Relaxed structures from a DFT study of interstitial Cl at the 30° Shockley partial in Si (Fd-3m)

They can include metastable forms and reference structures, such as a clean host or a free molecule. Learned potentials proposed many of the starting structures, and made any amorphous part.

The defect in the dipole's cell (ClSi576, charge +1), relaxed in r2SCAN:
577
Lattice="20.5541 -18.8822 0.9265 19.5229 18.8822 -0.7957 0 0 15.3992" pbc="T T T"
Si 11.993 9.029 -0.316
Si 27.563 9.83 -0.257
Si 25.376 6.674 -0.163
Si 25.36 9.023 -0.177
Si 14.236 9.8 -0.203
Si 14.268 12.165 -0.187
Si 16.548 3.53 -0.08
Si 23.22 3.532 -0.058
Si 16.499 5.885 -0.148
Si 23.167 5.884 -0.115
Si 18.723 6.666 -0.118
Si 18.707 9.021 -0.138
Si 20.93 9.806 -0.131
Si 20.942 12.163 -0.108
Si 16.508 12.944 -0.121
Si 23.16 12.951 -0.131
Si 16.575 15.303 -0.054
Si 23.198 15.307 -0.07
Si 21.013 2.74 -0.037
Si 18.814 16.103 -0.026
Si 12.378 -0.411 0.142
Si 18.908 -0.4 0.089
Si 14.549 0.389 0.072
Si 21.111 0.386 0.072
Si 12.422 -2.778 0.268
Si 25.76 -2.742 0.261
Cl 31.275 0.15 0.273
Si 28.096 -6.65 0.408
Si 10.288 -6.034 0.438
Si 10.284 -3.726 0.437
Si 30.333 -5.818 0.513
Si 30.354 -3.413 0.454
Si 8.047 -6.722 0.559
Si 5.88 -2.77 0.67
Si 32.691 -2.831 0.796
Si 5.955 -0.389 0.845
Si 3.792 0.412 0.934
Si 33.196 -0.525 1.006
Si 39.567 -0.411 1.065
Si 37.377 0.395 1.099
Si 4.066 2.766 1.158
Si 6.334 3.532 1.241
Si 6.377 5.896 1.319
Si 33.118 3.597 1.428
Si 33.129 5.944 1.471
Si 8.626 6.648 1.52
Si 28.691 6.725 1.623
Si 28.684 9.063 1.64
Si 10.875 9.838 1.582
Si 9.187 -0.624 1.716
Si 10.949 2.694 1.681
Si 30.865 3.014 1.728
Si 13.135 5.879 1.683
Si 15.36 9.024 1.737
Si 13.172 3.516 1.765
Si 26.536 3.549 1.812
Si 19.84 5.879 1.816
Si 26.497 5.902 1.754
Si 15.367 6.663 1.761
Si 22.055 6.665 1.809
Si 22.037 9.017 1.791
Si 17.591 9.805 1.783
Si 24.251 9.802 1.756
Si 17.613 12.163 1.808
Si 24.255 12.15 1.776
Si 19.841 12.951 1.826
Si 17.676 2.741 1.868
Si 24.338 2.747 1.871
Si 19.892 3.525 1.876
Si 19.895 15.307 1.893
Si 22.119 16.107 1.879
Si 15.593 -0.401 2.045
Si 22.26 -0.402 1.99
Si 28.661 -0.369 2.026
Si 11.246 0.368 2.038
Si 17.797 0.389 2.01
Si 24.462 0.394 1.958
Si 17.972 -16.117 2.083
Si 20.197 -15.318 2.07
Si 20.242 -12.96 2.147
Si 20.175 -3.538 2.118
Si 15.725 -2.755 2.131
Si 22.393 -2.754 2.126
Si 15.821 -12.16 2.198
Si 22.472 -12.175 2.165
Si 15.819 -9.81 2.228
Si 22.489 -9.815 2.197
Si 18.037 -9.028 2.191
Si 24.722 -9.035 2.246
Si 18.014 -6.675 2.181
Si 24.712 -6.671 2.226
Si 13.57 -5.906 2.244
Si 20.231 -5.892 2.172
Si 13.527 -3.553 2.193
Si 26.912 -3.513 2.228
Si 26.946 -5.881 2.306
Si 9.171 -2.883 2.328
Si 29.146 -2.683 2.324
Si 29.2 -9.851 2.405
Si 11.386 -9.064 2.351
Si 11.375 -6.726 2.373
Si 31.449 -6.661 2.469
Si 6.942 -5.952 2.502
Si 6.963 -3.615 2.545
Si 30.472 0.902 2.582
Si 33.707 -5.94 2.665
Si 7.258 0.368 2.693
Si 33.774 -3.587 2.752
Si 36.021 -2.784 2.803
Si 2.727 -0.407 2.853
Si 0.54 0.4 2.901
Si 36.201 -0.413 2.975
Si 34.001 0.43 3.07
Si 7.478 2.708 3.149
Si 34.19 2.789 3.31
Si 32.026 6.716 3.426
Si 9.748 3.433 3.537
Si 9.752 5.825 3.478
Si 11.992 9.028 3.535
Si 29.747 3.777 3.645
Si 29.77 6.079 3.58
Si 11.987 6.647 3.58
Si 27.578 9.817 3.593
Si 14.316 2.735 3.731
Si 16.494 5.88 3.703
Si 23.176 5.884 3.733
Si 18.719 6.663 3.732
Si 25.385 6.68 3.685
Si 18.708 9.02 3.711
Si 25.365 9.029 3.671
Si 14.234 9.8 3.653
Si 20.93 9.806 3.717
Si 14.26 12.165 3.677
Si 20.949 12.163 3.739
Si 16.498 12.95 3.731
Si 23.17 12.952 3.716
Si 21.019 2.741 3.811
Si 27.617 2.788 3.761
Si 16.541 3.523 3.772
Si 23.224 3.531 3.792
Si 16.558 15.311 3.807
Si 23.22 15.309 3.775
Si 18.794 16.105 3.828
Si 18.948 -0.399 3.926
Si 21.15 0.388 3.911
Si 21.279 -16.115 3.988
Si 16.886 -15.314 4.032
Si 23.521 -15.319 4.016
Si 19.054 -2.752 4.032
Si 12.226 -0.429 4.047
Si 25.456 -0.405 3.956
Si 14.437 0.385 3.952
Si 27.608 0.417 3.95
Si 16.913 -12.956 4.106
Si 23.576 -12.96 4.093
Si 19.135 -12.172 4.08
Si 19.143 -9.815 4.113
Si 21.368 -9.034 4.118
Si 21.348 -6.678 4.106
Si 16.902 -5.893 4.107
Si 23.574 -5.899 4.137
Si 16.847 -3.541 4.056
Si 23.52 -3.544 4.074
Si 12.417 -2.775 4.124
Si 25.741 -2.748 4.12
Si 25.818 -12.186 4.16
Si 12.507 -9.833 4.246
Si 25.843 -9.819 4.185
Si 14.712 -9.029 4.164
Si 14.692 -6.68 4.157
Si 28.083 -9.04 4.302
Si 28.089 -6.66 4.258
Si 10.245 -5.914 4.294
Si 10.227 -3.554 4.3
Si 30.339 -3.453 4.309
Si 8.045 -6.72 4.409
Si 30.327 -5.844 4.356
Si 5.922 -2.79 4.511
Si 32.623 -2.748 4.646
Si 6.138 -0.429 4.632
Si 3.931 0.393 4.736
Si 39.465 -0.406 4.919
Si 30.872 0.633 4.93
Si 32.937 -0.41 4.993
Si 37.257 0.398 4.966
Si 4.086 2.757 4.996
Si 6.348 3.522 5.074
Si 6.385 5.89 5.159
Si 33.13 3.624 5.268
Si 33.137 5.961 5.331
Si 8.631 6.647 5.364
Si 10.874 9.841 5.432
Si 10.922 2.68 5.546
Si 30.919 2.912 5.458
Si 13.126 5.867 5.536
Si 28.678 6.753 5.541
Si 28.679 9.083 5.522
Si 13.157 3.5 5.619
Si 26.486 5.915 5.616
Si 15.361 6.653 5.612
Si 15.359 9.015 5.585
Si 22.037 9.016 5.638
Si 17.59 9.801 5.63
Si 24.251 9.8 5.606
Si 24.252 12.147 5.629
Si 17.68 2.742 5.714
Si 24.324 2.75 5.734
Si 19.895 3.526 5.724
Si 26.515 3.565 5.682
Si 19.842 5.879 5.663
Si 22.057 6.664 5.655
Si 17.615 12.161 5.65
Si 19.844 12.951 5.669
Si 19.902 15.309 5.732
Si 22.128 16.109 5.716
Si 28.915 -0.371 5.785
Si 17.823 0.39 5.831
Si 17.948 -16.119 5.944
Si 20.179 -15.321 5.925
Si 15.628 -0.402 5.85
Si 22.217 -0.404 5.877
Si 24.402 0.396 5.875
Si 20.232 -12.962 5.999
Si 15.826 -12.153 6.048
Si 22.463 -12.175 6.017
Si 22.484 -9.816 6.048
Si 18.038 -9.025 6.044
Si 18.012 -6.673 6.035
Si 20.229 -5.893 6.026
Si 13.534 -3.556 6.043
Si 20.171 -3.539 5.971
Si 15.73 -2.755 5.973
Si 22.386 -2.756 5.981
Si 11.093 0.348 5.988
Si 15.822 -9.804 6.08
Si 24.718 -9.036 6.097
Si 24.71 -6.674 6.077
Si 13.576 -5.908 6.087
Si 26.906 -3.519 6.08
Si 11.386 -9.065 6.178
Si 11.38 -6.729 6.174
Si 26.944 -5.885 6.155
Si 29.142 -2.704 6.162
Si 29.201 -9.853 6.253
Si 31.445 -6.658 6.322
Si 9.148 -2.875 6.305
Si 6.938 -5.957 6.357
Si 6.947 -3.62 6.422
Si 33.692 -5.904 6.513
Si 33.733 -3.534 6.593
Si 2.769 -0.403 6.635
Si 7.104 0.397 6.64
Si 35.997 -2.77 6.661
Si 0.57 0.4 6.688
Si 36.15 -0.404 6.896
Si 9.148 -0.622 6.958
Si 33.944 0.421 7.001
Si 7.451 2.726 7.017
Si 34.16 2.782 7.167
Si 9.746 5.831 7.332
Si 32.026 6.724 7.281
Si 9.734 3.443 7.393
Si 29.828 3.581 7.444
Si 29.82 5.935 7.415
Si 11.984 6.649 7.43
Si 11.993 9.028 7.382
Si 25.372 6.682 7.544
Si 25.357 9.029 7.526
Si 14.235 9.804 7.493
Si 27.56 9.838 7.452
Si 14.264 12.171 7.509
Si 14.329 2.735 7.578
Si 27.644 2.776 7.591
Si 16.548 3.527 7.619
Si 23.213 3.535 7.65
Si 16.5 5.881 7.55
Si 23.164 5.887 7.587
Si 18.724 6.664 7.58
Si 18.709 9.02 7.558
Si 20.931 9.805 7.566
Si 20.945 12.161 7.587
Si 16.506 12.947 7.573
Si 23.162 12.95 7.565
Si 16.568 15.306 7.639
Si 23.202 15.306 7.624
Si 27.802 0.428 7.702
Si 21.008 2.74 7.666
Si 18.809 16.104 7.669
Si 21.288 -16.116 7.828
Si 12.379 -0.411 7.842
Si 18.9 -0.4 7.793
Si 25.602 -0.398 7.766
Si 14.55 0.389 7.772
Si 21.099 0.387 7.781
Si 16.862 -15.317 7.892
Si 23.529 -15.323 7.854
Si 23.579 -12.964 7.935
Si 19.131 -12.174 7.933
Si 16.839 -3.538 7.908
Si 23.525 -3.538 7.924
Si 19.046 -2.753 7.885
Si 16.908 -12.959 7.96
Si 25.823 -12.193 8.004
Si 19.144 -9.817 7.964
Si 25.843 -9.824 8.032
Si 14.707 -9.031 8.017
Si 21.369 -9.033 7.97
Si 14.682 -6.682 8.01
Si 21.352 -6.676 7.956
Si 16.893 -5.892 7.959
Si 23.578 -5.895 7.987
Si 12.423 -2.778 7.968
Si 25.75 -2.748 7.969
Si 12.493 -9.813 8.1
Si 28.086 -6.662 8.109
Si 10.289 -6.035 8.139
Si 10.286 -3.726 8.137
Si 28.082 -9.043 8.151
Si 30.322 -5.841 8.21
Si 30.328 -3.45 8.16
Si 8.046 -6.715 8.262
Si 5.883 -2.77 8.365
Si 32.602 -2.721 8.518
Si 5.961 -0.389 8.53
Si 3.801 0.413 8.611
Si 39.56 -0.41 8.74
Si 37.369 0.397 8.777
Si 32.814 -0.374 8.943
Si 4.067 2.767 8.853
Si 6.334 3.532 8.938
Si 6.377 5.896 9.017
Si 33.113 3.612 9.135
Si 33.134 5.95 9.183
Si 8.626 6.648 9.219
Si 28.691 6.732 9.336
Si 28.684 9.068 9.346
Si 10.876 9.838 9.28
Si 9.186 -0.623 9.414
Si 10.949 2.695 9.381
Si 30.906 2.884 9.387
Si 13.135 5.879 9.382
Si 15.362 9.02 9.429
Si 13.172 3.516 9.465
Si 26.534 3.555 9.517
Si 19.838 5.881 9.517
Si 26.497 5.906 9.455
Si 15.368 6.66 9.457
Si 22.053 6.668 9.511
Si 22.035 9.02 9.491
Si 17.593 9.802 9.478
Si 24.249 9.806 9.458
Si 17.618 12.159 9.497
Si 24.254 12.154 9.476
Si 19.845 12.949 9.519
Si 17.674 2.741 9.569
Si 24.339 2.748 9.572
Si 19.889 3.527 9.579
Si 19.903 15.305 9.581
Si 22.126 16.107 9.571
Si 15.59 -0.401 9.747
Si 22.256 -0.402 9.694
Si 28.826 -0.375 9.677
Si 11.245 0.369 9.738
Si 17.793 0.389 9.713
Si 24.456 0.393 9.668
Si 17.969 -16.117 9.783
Si 20.193 -15.318 9.768
Si 20.24 -12.961 9.845
Si 20.175 -3.537 9.819
Si 15.724 -2.755 9.832
Si 22.391 -2.754 9.829
Si 15.822 -12.156 9.902
Si 22.47 -12.177 9.864
Si 15.822 -9.807 9.93
Si 22.486 -9.818 9.897
Si 18.038 -9.026 9.892
Si 24.719 -9.04 9.946
Si 18.014 -6.673 9.882
Si 24.708 -6.678 9.927
Si 13.571 -5.905 9.945
Si 20.232 -5.891 9.873
Si 13.527 -3.553 9.894
Si 26.901 -3.527 9.931
Si 26.939 -5.891 10.007
Si 9.171 -2.882 10.028
Si 29.125 -2.704 10.014
Si 30.894 0.617 9.962
Si 29.201 -9.852 10.104
Si 11.387 -9.063 10.056
Si 11.376 -6.725 10.075
Si 31.453 -6.662 10.165
Si 6.941 -5.948 10.204
Si 6.962 -3.611 10.245
Si 33.706 -5.915 10.35
Si 33.758 -3.552 10.417
Si 7.254 0.368 10.389
Si 36.026 -2.781 10.496
Si 2.754 -0.407 10.53
Si 0.578 0.402 10.562
Si 36.308 -0.425 10.691
Si 34.143 0.383 10.774
Si 7.477 2.708 10.847
Si 34.206 2.76 11
Si 32.028 6.713 11.131
Si 9.747 3.434 11.236
Si 9.752 5.825 11.178
Si 11.993 9.03 11.234
Si 29.79 3.718 11.28
Si 29.787 6.028 11.263
Si 11.987 6.649 11.28
Si 14.237 9.797 11.341
Si 27.577 9.82 11.295
Si 14.314 2.736 11.431
Si 27.648 2.776 11.437
Si 16.493 5.881 11.402
Si 23.175 5.886 11.433
Si 18.718 6.664 11.432
Si 25.384 6.682 11.385
Si 18.707 9.021 11.41
Si 25.364 9.031 11.372
Si 20.929 9.808 11.418
Si 14.27 12.16 11.351
Si 20.948 12.165 11.439
Si 16.51 12.939 11.423
Si 23.169 12.954 11.416
Si 21.019 2.742 11.512
Si 16.54 3.524 11.472
Si 23.224 3.533 11.492
Si 16.579 15.295 11.483
Si 23.22 15.311 11.474
Si 18.814 16.101 11.517
Si 18.947 -0.398 11.628
Si 25.516 -0.399 11.633
Si 21.148 0.389 11.613
Si 27.684 0.41 11.563
Si 21.285 -16.113 11.682
Si 16.889 -15.314 11.734
Si 23.524 -15.317 11.713
Si 19.054 -2.751 11.734
Si 12.223 -0.428 11.749
Si 14.434 0.386 11.653
Si 16.92 -12.957 11.806
Si 23.579 -12.958 11.791
Si 19.139 -12.171 11.78
Si 19.146 -9.814 11.813
Si 21.37 -9.032 11.819
Si 21.35 -6.676 11.807
Si 16.902 -5.893 11.808
Si 23.576 -5.897 11.837
Si 16.847 -3.541 11.756
Si 23.524 -3.542 11.775
Si 12.415 -2.774 11.825
Si 25.745 -2.745 11.819
Si 25.821 -12.184 11.859
Si 12.51 -9.836 11.95
Si 25.845 -9.817 11.884
Si 14.713 -9.029 11.865
Si 14.692 -6.68 11.858
Si 28.086 -9.038 12.002
Si 28.095 -6.658 11.957
Si 10.244 -5.912 11.995
Si 10.225 -3.552 12
Si 30.353 -3.453 11.993
Si 8.044 -6.717 12.112
Si 30.335 -5.841 12.052
Si 5.921 -2.787 12.212
Si 32.648 -2.752 12.338
Si 6.136 -0.426 12.333
Si 3.929 0.395 12.435
Si 30.955 0.601 12.417
Si 39.577 -0.414 12.598
Si 37.416 0.402 12.615
Si 33.026 -0.421 12.668
Si 4.086 2.759 12.695
Si 6.349 3.522 12.773
Si 6.386 5.891 12.859
Si 33.138 3.599 12.954
Si 33.144 5.94 13.029
Si 30.939 2.851 13.101
Si 8.632 6.648 13.065
Si 10.876 9.846 13.133
Si 10.921 2.681 13.246
Si 13.125 5.869 13.236
Si 28.688 6.731 13.218
Si 28.684 9.067 13.213
Si 13.156 3.501 13.319
Si 26.492 5.907 13.307
Si 15.36 6.656 13.311
Si 15.358 9.018 13.282
Si 22.035 9.017 13.339
Si 17.591 9.801 13.332
Si 24.25 9.801 13.306
Si 24.25 12.149 13.33
Si 28.982 -0.356 13.399
Si 17.68 2.743 13.415
Si 24.336 2.748 13.425
Si 19.895 3.527 13.424
Si 26.531 3.555 13.355
Si 19.841 5.881 13.363
Si 22.057 6.665 13.355
Si 17.617 12.16 13.351
Si 19.845 12.95 13.371
Si 19.904 15.308 13.433
Si 22.13 16.11 13.418
Si 17.822 0.391 13.532
Si 24.429 0.394 13.547
Si 17.971 -16.114 13.638
Si 20.194 -15.312 13.624
Si 15.627 -0.402 13.551
Si 22.236 -0.403 13.567
Si 20.242 -12.956 13.697
Si 15.828 -12.156 13.746
Si 22.471 -12.169 13.717
Si 22.489 -9.81 13.747
Si 18.039 -9.026 13.743
Si 18.013 -6.673 13.735
Si 20.23 -5.892 13.725
Si 13.533 -3.556 13.743
Si 20.173 -3.538 13.671
Si 15.729 -2.755 13.673
Si 22.389 -2.755 13.68
Si 11.089 0.349 13.688
Si 15.823 -9.807 13.78
Si 24.724 -9.03 13.797
Si 24.717 -6.668 13.776
Si 13.575 -5.908 13.786
Si 26.924 -3.509 13.775
Si 29.164 -2.685 13.841
Si 11.386 -9.066 13.876
Si 11.378 -6.729 13.874
Si 26.953 -5.876 13.852
Si 29.203 -9.85 13.953
Si 31.452 -6.65 14.02
Si 9.145 -2.873 14.006
Si 6.935 -5.954 14.058
Si 6.944 -3.618 14.124
Si 33.715 -5.935 14.195
Si 33.785 -3.58 14.249
Si 36.045 -2.789 14.34
Si 7.094 0.397 14.347
Si 2.784 -0.403 14.35
Si 0.592 0.4 14.407
Si 36.373 -0.436 14.516
Si 34.233 0.392 14.549
Si 9.142 -0.621 14.661
Si 7.449 2.726 14.719
Si 34.182 2.755 14.854
Si 9.745 5.831 15.032
Si 32.025 6.717 14.968
Si 9.732 3.443 15.093
Si 29.831 3.558 15.099
Si 29.822 5.918 15.098
Si 11.983 6.649 15.131
Si 27.818 0.431 15.342
Si 14.328 2.736 15.277
Si 27.643 2.775 15.278
Si 25.614 -0.394 15.446
Si 21.295 -16.114 15.529
Si 16.873 -15.315 15.589
Si 23.535 -15.32 15.555
Si 23.584 -12.96 15.636
Si 19.138 -12.172 15.632
Si 16.839 -3.539 15.607
Si 23.532 -3.535 15.621
Si 19.047 -2.753 15.584
Si 16.916 -12.958 15.656
Si 25.827 -12.189 15.705
Si 19.147 -9.815 15.663
Si 25.849 -9.818 15.731
Si 14.706 -9.033 15.714
Si 21.372 -9.03 15.669
Si 14.681 -6.683 15.709
Si 21.355 -6.674 15.655
Si 16.892 -5.892 15.658
Si 23.582 -5.892 15.684
Si 12.492 -9.818 15.796
Si 28.088 -9.034 15.851
